Relaxed structures from a DFT study of an O vacancy holding one H in amorphous In-Ga-Zn oxide (In:Ga:Zn = 5:1:6)

They can include metastable forms and reference structures, such as a clean host or a free molecule. Learned potentials proposed many of the starting structures, and made any amorphous part.

A periodic cell (Ga6HIn30O89Zn36, charge +1), relaxed in r2SCAN:
162
Lattice="12.7649 0 0 0 12.7649 0 0 0 12.7649" pbc="T T T"
O 3.395 0.917 0.015
Zn 3.235 6.669 0.142
O 2.982 4.402 0.262
Zn 7.197 8.368 0.323
O 7.325 10.458 0.413
Ga 1.899 12.676 0.424
O 8.55 6.938 0.536
Zn 10.289 7.827 0.521
O 9.399 12.555 0.481
O 5.622 2.951 0.616
Zn 5.906 4.889 0.622
O 5.139 6.675 0.7
Zn 9.067 2.457 0.838
Zn 3.673 2.702 0.793
O 0.013 4.88 0.925
O 9.634 4.372 0.991
O 11.105 2.061 1.129
Ga 11.364 3.878 1.517
O 10.123 9.576 1.596
O 2.158 6.705 1.75
O 4.099 9.822 1.703
O 5.456 0.042 1.756
Zn 1.89 4.647 1.846
In 0.147 7.077 1.903
O 0.588 9.271 1.908
O 11.89 12.303 1.903
Zn 6.271 2.002 2.13
In 5.979 10.647 2.123
O 8.132 1.598 2.249
O 2.119 12.207 2.158
O 10.86 6.723 2.285
O 6.768 8.594 2.275
In 8.878 5.845 2.371
Ga 5.773 7.053 2.4
Zn 8.744 12.528 2.44
O 6.803 5.456 2.458
O 3.168 2.432 2.697
In 11.856 10.488 2.851
Zn 8.645 9.231 2.953
In 2.527 10.242 3.021
In 3.716 0.418 3.055
In 11.627 1.222 3.15
O 11.693 3.393 3.284
O 7.752 11.03 3.319
Zn 2.867 6.743 3.574
O 2.111 4.907 3.813
O 6.357 2.796 3.924
O 8.917 4.205 3.892
O 4.794 6.88 3.891
O 8.754 7.494 3.97
O 9.742 0.615 4.097
O 0.269 7.256 4.113
O 4.168 11.287 4.055
Zn 8.417 2.217 4.162
O 0.776 10.61 4.239
Zn 6.953 4.66 4.263
In 10.885 7.457 4.291
O 2.731 8.581 4.399
O 10.831 9.58 4.37
O 0.305 1.079 4.633
Ga 10.57 3.969 4.639
In 2.849 3.083 4.728
O 3.817 1.147 5.042
Zn 0.622 5.363 5.112
O 11.357 5.519 5.108
Zn 0.906 8.81 5.083
Zn 7.344 11.082 5.258
In 4.56 8.363 5.378
Zn 0.593 12.126 5.428
In 5.776 1.842 5.678
O 6.535 9.077 5.843
O 10.629 2.688 5.925
O 7.142 5.742 5.913
Zn 9.88 12.631 5.871
O 1.225 3.534 5.976
O 6.25 12.538 5.958
Zn 12.536 2.182 6.103
In 8.133 7.666 6.062
In 4.177 11.991 6.079
O 7.683 2.589 6.314
O 4.459 3.422 6.334
O 8.94 10.872 6.34
O 10.241 7.856 6.412
O 11.647 11.923 6.41
Zn 5.285 5.23 6.539
O 4.056 6.693 6.536
In 10.949 9.895 6.497
O 2.064 11.951 6.731
Zn 11.177 6.184 6.947
O 0.341 9.158 6.939
O 4.117 9.92 6.924
O 0.334 5.848 7.21
Zn 7.9 4.458 7.363
O 9.714 5.239 7.672
Zn 10.499 3.376 7.764
In 2.153 10.03 7.803
O 9.498 0.163 7.952
O 4.178 0.493 7.976
In 5.973 9.425 7.96
In 8.045 1.586 8.112
O 12.25 2.671 8.112
In 1.119 4.012 8.06
Zn 0.347 7.536 8.124
O 6.114 4.6 8.265
O 8.045 8.893 8.277
Zn 11.42 12.367 8.344
Ga 2.295 0.203 8.355
In 4.289 2.796 8.48
In 3.64 6.644 8.544
O 10.745 10.425 8.631
In 8.627 11.004 8.553
O 2.977 4.67 8.669
O 2.131 2.009 8.767
O 2.142 8.105 8.774
O 9.029 3.137 8.989
O 5.384 7.75 8.982
O 6.457 11.146 9.012
O 6.276 1.81 9.092
O 0.313 12.741 9.168
Zn 5.504 0.011 9.358
Zn 10.093 5.972 9.448
O 11.644 7.274 9.432
O 2.523 11.349 9.369
In 6.355 5.734 9.956
In 0.2 1.898 10.09
O 8.333 6.366 10.142
Zn 8.174 8.274 10.128
In 11.236 9.19 10.201
O 0.759 3.902 10.429
O 4.375 3.069 10.558
O 4.361 6.063 10.604
H 0.506 9.218 10.612
Zn 9.909 2.973 10.715
Zn 1.742 8.064 10.683
O 8.517 11.415 10.711
Zn 1.115 11.744 10.656
O 11.083 1.469 10.881
In 2.846 4.47 10.903
Zn 4.881 7.991 10.967
O 10.578 4.883 11.061
Zn 6.618 10.682 11.218
In 6.324 2.684 11.264
O 1.646 6.277 11.335
O 6.622 8.656 11.267
O 9.626 8.761 11.412
O 6.243 0.57 11.457
Zn 8.251 0.334 11.647
In 12.521 5.506 11.592
O 6.946 4.691 11.702
O 8.41 2.251 11.784
O 3.235 8.393 11.825
O 11.543 10.837 11.784
O 4.819 11.184 11.796
O 0.671 0.602 12.005
Zn 8.799 5.442 11.992
O 1.784 10.957 12.348
O 12.159 7.61 12.645
In 9.387 10.563 12.568
Ga 4.991 0.01 12.665
In 11.409 0.335 12.654
In 0.205 9.617 12.702
Zn 3.562 10.063 12.651

A periodic cell (Ga6HIn30O89Zn36, charge +1), relaxed in HSE06:
162
Lattice="12.7649 0 0 0 12.7649 0 0 0 12.7649" pbc="T T T"
O 3.386 0.912 0.005
Zn 3.226 6.651 0.15
O 2.967 4.386 0.258
Zn 7.234 8.365 0.305
O 7.374 10.46 0.405
Ga 1.907 12.652 0.415
O 8.579 6.935 0.528
Zn 10.313 7.835 0.512
O 9.426 12.549 0.459
O 5.617 2.944 0.615
Zn 5.915 4.88 0.623
O 5.123 6.647 0.717
Zn 9.068 2.462 0.828
Zn 3.668 2.693 0.802
O 0.013 4.855 0.946
O 9.647 4.368 0.998
O 11.101 2.058 1.164
Ga 11.363 3.868 1.544
O 10.136 9.589 1.573
O 4.107 9.856 1.736
O 5.435 0.042 1.767
O 2.142 6.692 1.756
Zn 1.89 4.643 1.858
In 0.148 7.09 1.91
O 0.568 9.269 1.896
O 11.861 12.306 1.929
Zn 6.263 1.978 2.126
In 6.003 10.649 2.053
O 8.125 1.584 2.22
O 6.767 8.595 2.236
O 2.126 12.211 2.15
O 10.871 6.721 2.284
In 8.892 5.848 2.353
Ga 5.779 7.056 2.393
Zn 8.757 12.525 2.425
O 6.823 5.471 2.453
O 3.177 2.434 2.714
In 11.869 10.486 2.844
Zn 8.639 9.242 2.901
In 3.697 0.424 3.076
In 2.544 10.267 3.051
In 11.62 1.218 3.175
O 11.696 3.385 3.302
O 7.732 11.031 3.298
Zn 2.877 6.753 3.568
O 2.132 4.91 3.832
O 6.372 2.782 3.924
O 8.936 4.202 3.874
O 4.801 6.917 3.883
O 8.761 7.505 3.924
O 9.731 0.626 4.096
Zn 8.42 2.218 4.122
O 0.263 7.258 4.107
O 4.099 11.332 4.102
Zn 6.975 4.649 4.241
O 0.779 10.617 4.221
In 10.885 7.462 4.275
O 2.734 8.589 4.408
O 10.87 9.57 4.366
O 0.283 1.063 4.648
Ga 10.575 3.98 4.645
In 2.869 3.098 4.741
O 3.823 1.178 5.052
Zn 0.626 5.373 5.121
O 11.348 5.536 5.103
Zn 0.894 8.822 5.068
Zn 7.324 11.101 5.243
In 4.544 8.353 5.4
Zn 0.581 12.109 5.44
In 5.786 1.849 5.677
O 10.645 2.706 5.928
O 7.154 5.74 5.884
O 6.521 9.05 5.854
Zn 9.866 12.631 5.872
O 1.25 3.536 5.983
In 8.108 7.654 5.975
O 6.219 12.548 5.953
Zn 12.55 2.205 6.098
In 4.153 12.015 6.102
O 7.676 2.594 6.325
O 8.92 10.88 6.323
O 4.476 3.409 6.369
O 10.189 7.865 6.374
O 11.623 11.903 6.401
In 10.912 9.891 6.486
Zn 5.31 5.22 6.569
O 4.079 6.683 6.551
O 2.053 11.946 6.75
Zn 11.158 6.213 6.938
O 0.353 9.168 6.931
O 4.119 9.924 6.932
O 0.325 5.846 7.204
Zn 7.927 4.478 7.357
O 9.738 5.235 7.692
Zn 10.516 3.381 7.766
In 2.16 10.02 7.804
O 9.461 0.164 7.954
O 4.146 0.471 8.003
In 5.979 9.422 7.965
In 8.04 1.61 8.116
O 12.273 2.699 8.124
In 1.124 4.026 8.057
Zn 0.363 7.541 8.103
O 6.172 4.639 8.271
O 8.038 8.939 8.309
Zn 11.404 12.351 8.326
Ga 2.258 0.181 8.38
In 4.249 2.752 8.485
In 3.653 6.636 8.548
In 8.611 11.013 8.55
O 10.726 10.427 8.612
O 2.971 4.669 8.672
O 2.127 1.995 8.774
O 2.154 8.09 8.769
O 9.054 3.121 8.991
O 5.368 7.769 8.988
O 6.444 11.146 9.012
O 6.269 1.808 9.082
O 0.283 -0.001 9.167
Zn 5.51 0.012 9.347
O 11.607 7.327 9.347
O 2.448 11.325 9.382
Zn 10.101 5.987 9.464
In 6.366 5.731 9.968
In 0.198 1.906 10.086
Zn 8.17 8.283 10.135
O 8.332 6.374 10.155
In 11.23 9.2 10.171
O 4.383 3.076 10.54
O 0.782 3.881 10.454
O 4.373 6.054 10.588
H 0.496 9.193 10.611
Zn 9.908 2.975 10.721
Zn 1.757 8.034 10.679
O 8.515 11.418 10.703
Zn 1.032 11.723 10.67
O 11.113 1.507 10.927
In 2.858 4.464 10.902
Zn 4.876 7.988 10.964
O 10.605 4.897 11.069
Zn 6.623 10.678 11.22
In 6.315 2.679 11.267
O 1.644 6.25 11.332
O 6.616 8.655 11.276
O 9.647 8.774 11.406
O 6.229 0.573 11.463
In 12.55 5.446 11.637
Zn 8.241 0.33 11.656
O 6.948 4.677 11.698
O 11.583 10.821 11.74
O 8.4 2.25 11.778
O 3.235 8.376 11.839
O 4.845 11.163 11.869
O 0.663 0.575 12.018
Zn 8.805 5.447 11.983
O 1.776 10.934 12.356
In 9.421 10.573 12.537
Ga 4.981 0.017 12.674
In 11.421 0.366 12.681
O 12.183 7.589 12.651
In 0.203 9.594 12.693
Zn 3.548 10.045 12.674

A periodic cell (Ga6HIn30O89Zn36, net moment 1 μB), relaxed in r2SCAN:
162
Lattice="12.7649 0 0 0 12.7649 0 0 0 12.7649" pbc="T T T"
Zn 3.243 6.669 0.147
O 2.997 4.428 0.262
Zn 7.14 8.354 0.333
Ga 1.893 12.704 0.278
O 7.285 10.434 0.432
O 8.502 6.91 0.545
Zn 10.255 7.779 0.5
O 9.442 12.484 0.47
O 5.598 2.979 0.718
Zn 5.89 4.887 0.655
O 5.155 6.682 0.722
Zn 9.059 2.442 0.807
Zn 3.662 2.713 0.778
O 9.626 4.359 1.004
O 0.017 4.815 0.958
O 11.075 2.033 1.118
Ga 11.349 3.835 1.535
O 10.073 9.508 1.599
O 4.085 9.839 1.576
O 2.14 6.672 1.738
O 5.37 0.014 1.843
O 0.583 9.256 1.794
Zn 1.889 4.572 1.866
In 0.126 7.037 1.891
O 11.824 12.276 1.923
O 2.058 12.155 2.006
Zn 6.255 1.903 2.145
O 8.127 1.529 2.179
In 5.935 10.635 2.173
O 10.835 6.686 2.308
O 6.73 8.579 2.311
In 8.862 5.816 2.39
Ga 5.774 7.019 2.439
Zn 8.76 12.469 2.406
O 6.793 5.422 2.517
O 2.973 2.474 2.638
In 11.826 10.419 2.77
In 2.476 10.193 2.887
In 3.562 0.43 2.965
Zn 8.611 9.183 2.957
In 11.598 1.186 3.152
O 11.656 3.347 3.304
O 7.754 10.996 3.306
Zn 2.843 6.717 3.557
O 2.074 4.912 3.84
O 8.899 4.137 3.906
O 4.769 6.836 3.908
O 4.086 11.234 3.935
O 6.408 2.675 3.979
O 8.73 7.455 3.999
O 9.707 0.592 4.115
Zn 8.397 2.137 4.078
O 0.244 7.246 4.093
O 0.757 10.594 4.156
Zn 6.953 4.569 4.305
In 10.868 7.436 4.306
O 2.718 8.57 4.321
O 10.838 9.56 4.359
O 0.281 1.056 4.634
In 2.81 3.084 4.723
Ga 10.546 3.925 4.669
O 3.75 1.129 4.913
Zn 0.908 8.814 5.042
Zn 0.596 5.354 5.133
O 11.33 5.485 5.124
Zn 7.367 11.042 5.244
In 4.514 8.348 5.363
Zn 0.544 12.076 5.378
In 5.684 1.755 5.739
O 6.513 9.023 5.826
O 6.17 12.426 5.839
O 10.595 2.636 5.949
In 4.111 11.924 5.92
Zn 9.865 12.69 5.939
O 1.184 3.511 5.99
O 7.158 5.661 5.972
Zn 12.512 2.148 6.12
In 8.122 7.614 6.101
O 4.418 3.455 6.247
O 8.945 10.873 6.341
O 10.237 7.837 6.421
O 11.641 11.939 6.438
O 7.525 2.48 6.518
Zn 5.272 5.213 6.502
O 4.052 6.685 6.536
In 10.948 9.898 6.485
O 2.038 11.953 6.689
O 0.35 9.163 6.877
O 4.059 9.904 6.895
Zn 11.157 6.15 6.97
O 0.327 5.849 7.217
Zn 7.882 4.324 7.42
O 4.226 0.759 7.595
O 9.721 5.182 7.718
Zn 10.455 3.28 7.8
In 5.961 9.402 7.918
In 2.129 10.104 7.881
O 9.483 0.169 7.987
O 12.241 2.624 8.137
In 1.102 4 8.077
Zn 0.347 7.572 8.083
Ga 2.353 0.379 8.162
In 7.904 1.458 8.301
O 6.029 4.49 8.292
O 8.039 8.862 8.255
Zn 11.48 12.351 8.393
In 4.362 2.869 8.495
In 3.635 6.652 8.541
In 8.618 10.987 8.542
O 10.735 10.441 8.63
O 2.961 4.697 8.684
O 2.19 2.104 8.754
O 2.144 8.109 8.792
O 6.419 11.149 8.92
O 8.937 3.089 8.986
O 5.389 7.735 8.957
Zn 5.073 12.526 9.135
O 0.482 12.745 9.11
O 3.067 11.708 9.209
O 6.144 1.51 9.336
O 11.654 7.318 9.415
Zn 10.094 5.99 9.467
H 0.8 10.119 9.457
In 6.329 5.629 9.99
In 0.249 1.84 10.139
O 8.295 6.319 10.138
Zn 8.15 8.238 10.115
In 11.269 9.229 10.211
Zn 1.403 11.492 10.319
O 0.75 3.874 10.442
O 4.418 3.128 10.587
O 4.367 6.072 10.617
Zn 9.966 2.939 10.659
Zn 1.719 8.016 10.684
O 8.491 11.4 10.695
O 11.072 1.358 10.788
In 2.84 4.469 10.908
Zn 4.901 7.985 10.929
O 10.573 4.853 11.047
Zn 6.635 10.727 11.216
O 6.617 8.688 11.257
In 6.319 2.604 11.367
O 1.642 6.246 11.358
O 9.616 8.728 11.376
In 12.514 5.461 11.633
O 4.822 11.291 11.641
Zn 8.348 0.336 11.666
O 8.49 2.278 11.738
O 6.938 4.638 11.745
O 3.249 8.4 11.789
O 11.531 10.768 11.841
O 6.469 0.637 11.976
Zn 8.789 5.394 12.003
O 0.634 0.799 12.078
O 1.832 11.028 12.146
In 0.328 9.505 12.535
Zn 3.608 10.115 12.517
In 11.429 0.293 12.642
O 12.096 7.464 12.648
In 9.364 10.502 12.562
Ga 5.002 12.75 12.729
O 3.427 0.932 12.757

A periodic cell (Ga6HIn30O89Zn36, net moment 1 μB), relaxed in HSE06:
162
Lattice="12.7649 0 0 0 12.7649 0 0 0 12.7649" pbc="T T T"
Zn 3.243 6.643 0.156
O 2.982 4.413 0.251
Zn 7.175 8.334 0.313
Ga 1.894 12.693 0.278
O 7.332 10.427 0.426
O 9.462 12.47 0.446
O 8.53 6.895 0.54
Zn 10.275 7.783 0.495
O 5.593 2.958 0.722
Zn 5.905 4.864 0.676
O 5.145 6.643 0.746
Zn 9.065 2.438 0.799
Zn 3.655 2.707 0.786
O 9.636 4.347 1.018
O 0.011 4.795 0.967
O 11.077 2.024 1.141
Ga 11.35 3.822 1.553
O 10.085 9.514 1.58
O 4.093 9.851 1.641
O 2.122 6.657 1.74
O 0.569 9.262 1.783
O 5.348 0.002 1.851
Zn 1.884 4.57 1.872
In 0.125 7.053 1.893
O 11.792 12.27 1.938
O 2.06 12.165 2.004
Zn 6.25 1.876 2.149
In 5.972 10.627 2.101
O 8.123 1.505 2.151
O 10.842 6.685 2.308
O 6.74 8.571 2.271
In 8.877 5.815 2.378
Ga 5.782 7.019 2.439
Zn 8.78 12.458 2.391
O 6.815 5.433 2.526
O 2.976 2.477 2.648
In 11.832 10.415 2.767
Zn 8.612 9.184 2.921
In 2.477 10.221 2.923
In 3.544 0.437 2.987
In 11.598 1.175 3.166
O 11.66 3.331 3.313
O 7.74 10.992 3.288
Zn 2.851 6.731 3.546
O 8.922 4.133 3.893
O 2.092 4.92 3.853
O 4.772 6.876 3.903
Zn 8.413 2.138 4.026
O 6.434 2.667 3.978
O 8.736 7.46 3.973
O 3.993 11.295 3.983
O 9.707 0.596 4.112
O 0.234 7.252 4.083
O 0.746 10.6 4.147
Zn 6.987 4.562 4.301
In 10.866 7.436 4.295
O 2.713 8.579 4.33
O 10.86 9.549 4.354
O 0.259 1.036 4.645
In 2.837 3.109 4.73
Ga 10.56 3.931 4.671
O 3.765 1.173 4.915
Zn 0.894 8.821 5.034
Zn 0.603 5.363 5.142
O 11.329 5.496 5.117
Zn 7.353 11.067 5.229
In 4.493 8.352 5.378
Zn 0.54 12.063 5.396
In 5.696 1.77 5.732
O 6.493 9.007 5.832
O 6.149 12.442 5.826
In 4.094 11.961 5.94
Zn 9.862 12.679 5.941
O 10.614 2.652 5.951
O 1.21 3.513 5.991
O 7.171 5.671 5.962
In 8.102 7.619 6.049
Zn 12.529 2.169 6.111
O 4.44 3.468 6.251
O 8.932 10.873 6.326
O 10.199 7.842 6.395
O 11.627 11.915 6.439
O 7.506 2.498 6.544
Zn 5.291 5.227 6.515
O 4.066 6.692 6.546
In 10.923 9.889 6.476
O 2.033 11.967 6.717
O 0.35 9.172 6.871
O 4.048 9.924 6.89
Zn 11.142 6.165 6.961
O 0.318 5.844 7.218
Zn 7.891 4.339 7.432
O 4.222 0.779 7.59
O 9.736 5.178 7.733
Zn 10.476 3.287 7.8
In 5.954 9.421 7.909
In 2.133 10.11 7.886
O 9.453 0.159 7.989
O 12.265 2.643 8.147
In 1.114 4.002 8.072
Zn 0.357 7.577 8.069
Ga 2.359 0.388 8.184
In 7.912 1.476 8.3
O 6.04 4.517 8.301
O 8.02 8.89 8.264
Zn 11.494 12.314 8.387
In 4.366 2.884 8.487
In 3.638 6.658 8.539
In 8.605 10.989 8.535
O 10.719 10.433 8.618
O 2.955 4.711 8.684
O 2.205 2.115 8.756
O 2.146 8.104 8.787
O 6.414 11.163 8.897
O 8.962 3.079 8.986
O 5.333 7.801 8.96
Zn 5.095 12.555 9.1
O 0.482 12.756 9.124
O 3.079 11.728 9.221
O 6.156 1.532 9.324
O 11.623 7.35 9.362
H 0.833 10.118 9.43
Zn 10.087 5.989 9.482
In 6.317 5.592 10.025
In 0.246 1.843 10.142
O 8.268 6.309 10.137
Zn 8.122 8.228 10.105
In 11.241 9.22 10.191
Zn 1.422 11.5 10.329
O 0.765 3.851 10.467
O 4.442 3.163 10.566
O 4.374 6.077 10.601
Zn 9.952 2.934 10.67
Zn 1.735 7.991 10.681
O 8.478 11.385 10.688
O 11.091 1.385 10.822
In 2.843 4.466 10.901
Zn 4.883 8.002 10.915
O 10.587 4.861 11.059
Zn 6.63 10.713 11.227
O 1.633 6.22 11.34
O 6.608 8.677 11.267
In 6.309 2.588 11.373
O 9.609 8.721 11.365
Zn 8.319 0.315 11.681
O 8.472 2.258 11.738
In 12.532 5.422 11.662
O 4.832 11.233 11.741
O 6.945 4.612 11.759
O 3.241 8.377 11.816
O 11.533 10.735 11.802
O 6.431 0.619 11.944
Zn 8.792 5.392 11.998
O 0.628 0.768 12.078
O 1.825 11.011 12.158
In 0.312 9.503 12.532
In 9.389 10.498 12.532
O 12.118 7.452 12.65
Zn 3.58 10.077 12.58
In 11.432 0.315 12.655
O 3.415 0.929 12.745
Ga 4.982 12.745 12.741

A periodic cell (Ga6HIn30O89Zn36, charge -1), relaxed in r2SCAN:
162
Lattice="12.7649 0 0 0 12.7649 0 0 0 12.7649" pbc="T T T"
Zn 3.201 6.688 0.11
O 3.006 4.432 0.244
Zn 7.148 8.35 0.336
Ga 1.874 12.737 0.265
O 8.487 6.9 0.543
Zn 10.243 7.747 0.483
O 7.324 10.398 0.456
Zn 5.854 4.876 0.63
O 9.352 12.518 0.551
Zn 3.66 2.709 0.735
O 5.607 2.95 0.7
O 5.113 6.669 0.709
Zn 9.024 2.418 0.889
O 9.597 4.348 1.03
O 0.024 4.743 0.976
O 11.024 2.036 1.197
Ga 11.322 3.84 1.585
O 10.065 9.456 1.612
O 4.076 9.757 1.609
O 2.124 6.66 1.718
O 0.552 9.274 1.683
O 5.388 0.015 1.809
In 0.106 7.047 1.842
Zn 1.887 4.553 1.856
O 2.071 12.148 1.979
O 11.741 12.302 2.043
Zn 6.245 1.942 2.186
In 5.921 10.626 2.161
O 8.107 1.563 2.313
O 10.825 6.618 2.334
O 6.697 8.563 2.311
In 8.837 5.813 2.405
Ga 5.728 7.011 2.42
O 6.764 5.419 2.491
Zn 8.736 12.488 2.471
O 2.965 2.485 2.598
In 11.819 10.398 2.736
In 3.57 0.44 2.923
Zn 8.579 9.167 2.922
In 2.469 10.191 2.872
In 11.527 1.208 3.242
O 7.743 10.973 3.315
O 11.626 3.37 3.359
Zn 2.812 6.723 3.543
O 2.069 4.909 3.833
O 4.748 6.819 3.909
O 4.1 11.235 3.897
O 6.32 2.712 4.006
O 8.863 4.157 3.958
O 0.247 7.23 4.034
O 8.717 7.463 3.985
O 0.773 10.592 4.128
O 9.663 0.583 4.215
Zn 8.341 2.143 4.255
Zn 6.896 4.583 4.28
In 10.864 7.419 4.3
O 2.717 8.573 4.317
O 10.911 9.533 4.377
O 0.254 1.038 4.673
In 2.811 3.085 4.698
Ga 10.514 3.962 4.719
O 3.73 1.128 4.867
Zn 0.878 8.797 4.984
Zn 0.582 5.327 5.124
O 11.323 5.509 5.175
Zn 7.415 11.045 5.256
In 4.516 8.351 5.355
Zn 0.561 12.057 5.373
In 5.642 1.758 5.771
O 6.508 9.024 5.839
O 6.196 12.431 5.771
O 7.114 5.687 5.936
In 4.144 11.925 5.878
O 10.597 2.643 5.971
O 1.188 3.479 5.969
Zn 9.911 12.65 6
In 8.108 7.613 6.076
Zn 12.511 2.14 6.152
O 4.406 3.501 6.221
O 7.573 2.46 6.446
O 10.2 7.833 6.405
O 8.976 10.843 6.373
Zn 5.235 5.259 6.471
In 10.961 9.856 6.506
O 11.693 11.887 6.487
O 4.022 6.724 6.551
O 2.086 11.975 6.693
O 0.353 9.108 6.828
O 4.062 9.924 6.883
Zn 11.148 6.192 7.045
O 0.36 5.797 7.163
Zn 7.856 4.33 7.348
O 4.328 0.84 7.469
O 9.667 5.138 7.648
Zn 10.468 3.275 7.825
In 2.124 10.074 7.79
In 5.99 9.45 7.93
O 9.536 0.134 8.025
Zn 0.415 7.502 8.02
Ga 2.454 0.446 8.117
In 1.128 3.981 8.059
O 12.253 2.622 8.165
In 7.967 1.447 8.254
O 6.04 4.536 8.262
O 8.05 8.873 8.293
Zn 11.604 12.243 8.447
In 4.384 2.94 8.468
In 3.632 6.691 8.567
In 8.687 10.96 8.604
O 2.271 2.169 8.658
O 2.963 4.739 8.686
O 10.817 10.366 8.689
O 2.117 8.098 8.802
O 6.477 11.219 8.871
O 8.959 3.064 9.018
O 5.365 7.801 8.959
O 11.545 7.137 9.149
Zn 5.169 12.64 9.102
O 0.571 0.028 9.155
O 6.191 1.614 9.25
H 1.057 10.337 9.252
O 3.283 11.959 9.251
Zn 10.021 5.836 9.45
In 6.331 5.649 9.99
Zn 8.21 8.244 10.146
In 0.208 1.833 10.197
O 8.291 6.32 10.157
In 11.424 8.987 10.163
Zn 1.675 11.563 10.274
O 0.765 3.84 10.455
O 4.429 3.153 10.569
O 4.383 6.093 10.615
Zn 9.928 2.887 10.715
Zn 1.569 8.058 10.697
O 8.485 11.388 10.735
O 11.048 1.338 10.85
In 2.841 4.489 10.893
Zn 4.886 8.03 10.931
O 10.552 4.796 11.066
In 6.32 2.604 11.34
O 1.609 6.242 11.319
O 6.635 8.667 11.255
Zn 6.645 10.711 11.256
O 9.714 8.745 11.351
Zn 8.304 0.318 11.727
O 6.928 4.635 11.738
In 12.509 5.389 11.669
O 3.193 8.392 11.732
O 6.382 0.579 11.778
O 8.446 2.261 11.815
O 4.84 11.17 11.779
Zn 8.783 5.361 12.031
O 11.475 10.991 12.089
O 1.836 11.077 12.113
O 0.609 0.925 12.189
In 0.231 9.597 12.411
O 12.036 7.331 12.646
Zn 3.532 10.056 12.575
In 9.414 10.524 12.578
In 11.405 0.302 12.735
O 3.431 0.928 12.73
Ga 4.992 12.73 12.705

A periodic cell (Ga6HIn30O89Zn36, charge -1), relaxed in HSE06:
162
Lattice="12.7649 0 0 0 12.7649 0 0 0 12.7649" pbc="T T T"
O 3.023 4.434 0.181
Zn 3.207 6.658 0.163
Ga 1.857 12.752 0.246
Zn 7.128 8.252 0.332
Zn 10.268 7.722 0.479
O 7.37 10.319 0.493
O 9.333 12.466 0.532
O 8.515 6.862 0.555
Zn 3.64 2.706 0.708
O 5.589 2.877 0.709
Zn 5.888 4.807 0.709
O 5.11 6.59 0.752
Zn 9.033 2.382 0.904
O 0.035 4.663 0.976
O 9.623 4.307 1.054
O 11.012 1.988 1.24
Ga 11.339 3.784 1.608
O 0.524 9.269 1.64
O 10.078 9.43 1.599
O 2.092 6.593 1.732
O 4.069 9.744 1.699
O 5.335 0 1.793
In 0.104 7.053 1.828
Zn 1.891 4.497 1.856
O 2.059 12.173 1.951
In 5.933 10.613 2.111
O 11.667 12.27 2.077
Zn 6.239 1.863 2.199
O 8.101 1.507 2.306
O 10.836 6.6 2.327
O 6.665 8.53 2.297
In 8.864 5.783 2.402
Ga 5.723 6.972 2.449
O 6.79 5.407 2.514
Zn 8.766 12.447 2.471
O 2.908 2.534 2.558
In 11.82 10.371 2.727
In 3.517 0.481 2.919
Zn 8.548 9.149 2.858
In 2.462 10.239 2.916
In 11.534 1.167 3.284
O 7.724 10.948 3.289
O 11.65 3.325 3.378
Zn 2.786 6.737 3.54
O 8.895 4.112 3.94
O 2.072 4.922 3.864
O 4.728 6.823 3.93
O 8.72 7.461 3.939
O 3.988 11.34 3.902
O 6.34 2.702 3.987
O 0.233 7.229 4.014
O 0.763 10.608 4.117
O 9.669 0.564 4.238
Zn 8.344 2.102 4.232
Zn 6.948 4.549 4.284
In 10.854 7.409 4.278
O 2.703 8.573 4.321
O 10.97 9.499 4.382
O 0.251 0.995 4.699
In 2.834 3.14 4.705
Ga 10.532 3.929 4.723
O 3.721 1.222 4.828
Zn 0.842 8.806 4.958
Zn 0.557 5.316 5.128
O 11.291 5.507 5.144
Zn 7.411 11.069 5.248
In 4.533 8.417 5.297
Zn 0.592 12.032 5.438
O 6.171 12.482 5.596
In 5.653 1.786 5.746
O 6.511 9.07 5.814
O 7.178 5.693 5.9
In 4.128 12.014 5.856
O 10.643 2.634 5.987
O 1.219 3.475 5.982
In 8.069 7.641 6
Zn 9.925 12.63 6.034
Zn 12.554 2.142 6.16
O 4.447 3.57 6.191
O 7.576 2.454 6.448
O 10.138 7.829 6.379
O 8.987 10.806 6.354
Zn 5.302 5.3 6.473
In 10.952 9.836 6.497
O 11.702 11.85 6.516
O 4.349 6.913 6.7
O 4.033 10.019 6.704
O 0.355 9.122 6.811
O 2.113 12.009 6.777
Zn 11.079 6.171 7.014
O 0.304 5.755 7.141
Zn 7.894 4.322 7.326
O 4.396 0.893 7.409
O 9.691 5.067 7.677
In 2.212 9.975 7.767
Zn 10.508 3.22 7.852
In 5.923 9.584 7.891
O 9.509 0.109 8.024
Zn 0.314 7.476 7.962
Ga 2.524 0.507 8.146
In 1.17 3.997 8.06
In 7.96 1.427 8.238
O 12.316 2.619 8.194
O 6.103 4.556 8.231
O 7.894 8.863 8.336
In 4.447 3.015 8.424
Zn 11.693 12.158 8.465
O 2.4 2.256 8.624
In 3.648 6.853 8.593
In 8.676 10.939 8.58
O 6.572 11.422 8.554
O 2.973 4.86 8.67
O 10.804 10.331 8.694
O 1.948 8.023 8.779
O 8.992 2.996 9.028
O 11.445 7.139 9.09
O 4.548 8.726 9.073
Zn 5.252 12.728 9.092
O 0.627 0.051 9.193
H 1.252 10.352 9.25
O 6.213 1.705 9.262
O 3.4 12.197 9.38
Zn 9.983 5.793 9.471
In 6.31 5.371 10.111
In 0.18 1.826 10.232
O 8.223 6.238 10.165
Zn 8.163 8.168 10.152
In 11.403 8.933 10.157
Zn 1.821 11.593 10.263
O 4.645 3.466 10.507
O 0.813 3.799 10.473
O 4.514 6.285 10.459
Zn 9.901 2.841 10.735
Zn 1.554 8.022 10.697
O 8.411 11.304 10.729
In 2.864 4.552 10.838
O 11.047 1.319 10.884
Zn 4.797 8.215 10.924
O 10.571 4.758 11.077
O 1.602 6.207 11.292
O 6.612 8.614 11.266
O 9.702 8.707 11.34
In 6.342 2.535 11.39
Zn 6.646 10.628 11.384
Zn 8.266 0.239 11.727
O 6.321 0.501 11.71
In 12.535 5.319 11.699
O 8.433 2.172 11.838
O 7.005 4.542 11.863
O 3.098 8.352 11.856
O 4.851 11.066 11.929
Zn 8.83 5.335 12.056
O 11.457 11.006 12.105
O 1.829 11.084 12.112
O 0.572 0.941 12.227
In 0.215 9.639 12.377
O 12.048 7.257 12.635
In 9.429 10.482 12.562
O 3.41 0.935 12.656
Zn 3.458 10.017 12.681
Ga 4.944 12.706 12.697
In 11.383 0.287 12.761
